Relaxed structures: P63mc BeO(11-20) on F-43m GaSb(110)

4 cells of BeO(11-20) on 3 of GaSb(110), with [0001] along [1-10]; the film is strained by −1.1% and −1.6% in the plane and +0.8% along its normal. The learned potential PET-MAD placed the film on the substrate, for up to three pairs of terminations. DFT then relaxed up to 6 Å on each side of the interface, with the rest of the substrate held and the rest of the film rigid, and the same atoms of each slab alone.

The strained slab of P63mc BeO(11-20) alone (96 Be and 96 O atoms), relaxed in r2SCAN+rVV10:
192
Lattice="4.3202 0 0 0 18.3291 0 0 0 28" pbc="T T F"
O 2.274 1.305 6.574
O 0.114 4.37 6.574
O 2.274 5.887 6.574
O 0.114 8.952 6.574
O 2.274 10.47 6.574
O 0.114 13.535 6.574
O 2.274 15.052 6.574
O 0.114 18.117 6.574
Be 3.771 5.736 6.75
Be 3.771 10.319 6.75
Be 3.771 1.154 6.75
Be 1.611 4.521 6.75
Be 1.611 9.104 6.75
Be 1.611 13.686 6.75
Be 3.771 14.901 6.75
Be 1.611 18.268 6.75
O 0.087 2.06 7.896
Be 1.723 2.088 7.857
O 2.247 3.615 7.896
Be 3.883 3.587 7.857
O 0.086 6.643 7.896
Be 1.723 6.67 7.857
O 2.247 8.197 7.896
Be 3.883 8.17 7.857
O 0.087 11.225 7.896
Be 1.723 11.252 7.857
O 2.247 12.779 7.896
Be 3.883 12.752 7.857
O 0.087 15.807 7.896
Be 1.723 15.835 7.857
Be 3.884 17.334 7.857
O 2.247 17.362 7.896
O 2.244 1.324 9.26
Be 3.878 1.308 9.275
O 0.084 4.35 9.26
Be 1.718 4.367 9.274
O 2.244 5.907 9.26
Be 3.878 5.89 9.275
O 0.084 8.932 9.26
Be 1.718 8.949 9.274
O 2.244 10.489 9.26
Be 3.878 10.472 9.275
O 0.084 13.515 9.26
Be 1.719 13.531 9.275
O 2.244 15.071 9.26
Be 3.878 15.054 9.275
O 0.084 18.097 9.26
Be 1.718 18.114 9.274
O 0.086 2.065 10.614
Be 1.72 2.072 10.609
O 2.245 3.61 10.614
Be 3.88 3.602 10.609
O 0.085 6.647 10.614
Be 1.72 6.655 10.609
O 2.245 8.192 10.614
Be 3.88 8.185 10.609
O 0.085 11.23 10.614
Be 1.72 11.237 10.609
O 2.246 12.774 10.614
Be 3.88 12.767 10.609
O 0.086 15.812 10.614
Be 1.72 15.819 10.609
Be 3.88 17.349 10.609
O 2.246 17.357 10.614
O 2.244 1.32 11.964
Be 3.879 1.31 11.965
O 0.084 4.355 11.964
Be 1.719 4.364 11.964
O 2.244 5.902 11.964
Be 3.879 5.893 11.965
O 0.084 8.937 11.964
Be 1.719 8.946 11.964
O 2.244 10.484 11.964
Be 3.879 10.475 11.965
O 0.084 13.519 11.964
Be 1.719 13.529 11.964
O 2.244 15.066 11.964
Be 3.879 15.057 11.965
O 0.084 18.102 11.964
Be 1.719 18.111 11.964
O 0.084 2.064 13.319
Be 1.719 2.073 13.319
O 2.244 3.611 13.319
Be 3.879 3.602 13.319
O 0.084 6.646 13.319
Be 1.719 6.655 13.319
O 2.244 8.193 13.319
Be 3.879 8.184 13.319
O 0.084 11.228 13.319
Be 1.719 11.237 13.319
O 2.244 12.775 13.319
Be 3.879 12.766 13.319
O 0.084 15.81 13.319
Be 1.719 15.82 13.319
Be 3.879 17.348 13.319
O 2.244 17.358 13.319
O 2.244 1.32 14.674
Be 3.879 1.31 14.674
O 0.084 4.355 14.674
Be 1.719 4.364 14.674
O 2.244 5.902 14.674
Be 3.879 5.893 14.674
O 0.084 8.937 14.674
Be 1.719 8.946 14.674
O 2.244 10.484 14.674
Be 3.879 10.475 14.674
O 0.084 13.519 14.674
Be 1.719 13.529 14.674
O 2.244 15.066 14.674
Be 3.879 15.057 14.674
O 0.084 18.102 14.674
Be 1.719 18.111 14.674
O 0.084 2.064 16.029
Be 1.719 2.073 16.029
O 2.244 3.611 16.029
Be 3.879 3.601 16.029
O 0.084 6.646 16.029
Be 1.719 6.655 16.029
O 2.244 8.193 16.029
Be 3.879 8.184 16.029
O 0.084 11.228 16.029
Be 1.719 11.237 16.029
O 2.244 12.775 16.029
Be 3.879 12.766 16.029
O 0.084 15.81 16.029
Be 1.719 15.82 16.029
Be 3.879 17.348 16.029
O 2.244 17.358 16.029
O 2.244 1.32 17.384
Be 3.879 1.31 17.384
O 0.084 4.355 17.384
Be 1.719 4.364 17.383
O 2.244 5.902 17.384
Be 3.879 5.893 17.384
O 0.084 8.937 17.384
Be 1.719 8.946 17.383
O 2.244 10.484 17.384
Be 3.879 10.475 17.384
O 0.084 13.519 17.384
Be 1.719 13.529 17.383
O 2.244 15.066 17.384
Be 3.879 15.057 17.384
O 0.084 18.102 17.384
Be 1.719 18.111 17.383
O 0.083 2.06 18.732
Be 1.714 2.079 18.714
O 2.244 3.615 18.732
Be 3.875 3.597 18.715
O 0.083 6.642 18.732
Be 1.714 6.661 18.714
O 2.244 8.197 18.732
Be 3.875 8.18 18.715
O 0.083 11.224 18.732
Be 1.714 11.243 18.714
O 2.244 12.78 18.732
Be 3.875 12.762 18.715
O 0.083 15.807 18.732
Be 1.714 15.825 18.714
Be 3.875 17.344 18.715
O 2.244 17.362 18.732
O 2.247 1.325 20.09
Be 3.88 1.295 20.125
O 0.088 4.352 20.091
Be 1.721 4.381 20.124
O 2.247 5.907 20.09
Be 3.88 5.878 20.125
O 0.088 8.935 20.091
Be 1.721 8.963 20.124
O 2.247 10.489 20.09
Be 3.88 10.46 20.125
O 0.088 13.517 20.091
Be 1.721 13.546 20.124
Be 3.88 15.042 20.125
O 2.247 15.072 20.09
O 0.088 18.099 20.091
Be 1.721 18.128 20.124
Be 1.611 2.234 21.229
Be 3.772 3.443 21.23
Be 1.611 6.817 21.229
Be 3.772 8.026 21.23
Be 1.611 11.399 21.229
Be 3.772 12.608 21.23
Be 1.611 15.981 21.229
Be 3.772 17.19 21.23
O 0.114 2.076 21.414
O 2.275 3.6 21.414
O 0.114 6.659 21.414
O 2.275 8.182 21.414
O 0.114 11.241 21.414
O 2.275 12.765 21.414
O 0.114 15.823 21.414
O 2.275 17.347 21.414
